Relaxed surfaces of Ba3SnO (Pm-3m)

Miller indices refer to the conventional cell with roughly a = 5.4 Å. A slab's termination, or an adsorbate's site, needn't be the most stable one. Unless it was free, the lattice is the bulk crystal's, which may come from another functional.

A (110) slab (12 Ba, 4 O and 4 Sn atoms), relaxed in r2SCAN+rVV10 with the first 8 atoms held:
20
Lattice="5.4359 0 0 0 7.6876 0 0 0 31.1751" pbc="T T F"
Sn 0 0 13.666
Ba 0 3.844 13.666
O 2.718 3.844 13.666
Ba 2.718 1.922 15.588
Ba 2.718 5.766 15.588
Ba 0 0 17.509
O 2.718 0 17.509
Sn 0 3.844 17.509
Ba 2.718 2.385 8.297
Ba 0 7.52 9.713
O 2.718 0.338 9.773
Sn 0 3.697 10.034
Ba 2.718 5.632 11.557
Ba 2.718 1.734 11.937
Ba 2.718 5.578 19.238
Ba 2.718 1.788 19.618
Sn 0 7.541 21.141
O 2.718 4.182 21.402
Ba 0 3.676 21.462
Ba 2.718 6.229 22.879

A (211) slab (18 Ba, 6 O and 6 Sn atoms), relaxed in r2SCAN+rVV10 with the first 12 atoms held:
30
Lattice="7.6876 0 0 0 9.4153 0 0 0 29.1152" pbc="T T F"
Ba 1.922 3.138 12.338
Ba 5.766 3.138 12.338
O 0 1.569 13.448
Sn 0 6.277 13.448
Ba 3.844 6.277 13.448
Ba 1.922 0 14.558
Ba 5.766 0 14.558
Ba 0 3.138 15.667
Sn 3.844 3.138 15.667
O 3.844 7.846 15.667
Ba 1.922 6.277 16.777
Ba 5.766 6.277 16.777
Ba 0.017 0.04 7.543
Ba 3.847 2.665 9.121
Sn 0.001 3.097 9.236
O 0 7.82 9.207
Ba 1.875 6.257 9.964
Ba 5.809 6.26 9.957
O 3.845 4.532 10.988
Ba 7.685 9.366 11.294
Sn 3.841 9.288 11.359
Ba 3.841 0.05 17.821
Sn 7.685 0.127 17.756
O 0.001 4.883 18.128
Ba 1.965 3.156 19.158
Ba 5.719 3.159 19.152
O 3.844 1.596 19.908
Sn 3.844 6.318 19.879
Ba 0.003 6.751 19.994
Ba 3.861 9.375 21.572

A (100) slab (9 Ba, 3 O and 3 Sn atoms), relaxed in r2SCAN+rVV10 with the first 5 atoms held:
15
Lattice="5.4359 0 0 0 5.4359 0 0 0 29.3898" pbc="T T F"
Sn 0 0 13.336
Ba 2.718 2.718 13.336
Ba 2.718 0 16.054
Ba 0 2.718 16.054
O 2.718 2.718 16.054
Ba 2.718 2.718 7.78
Sn 0 0 8.283
O 2.718 2.718 10.534
Ba 2.718 0 10.604
Ba 0 2.718 10.604
Ba 2.718 2.718 18.781
Sn 0 0 18.91
O 2.718 2.718 21.345
Ba 2.718 0 21.557
Ba 0 2.718 21.557
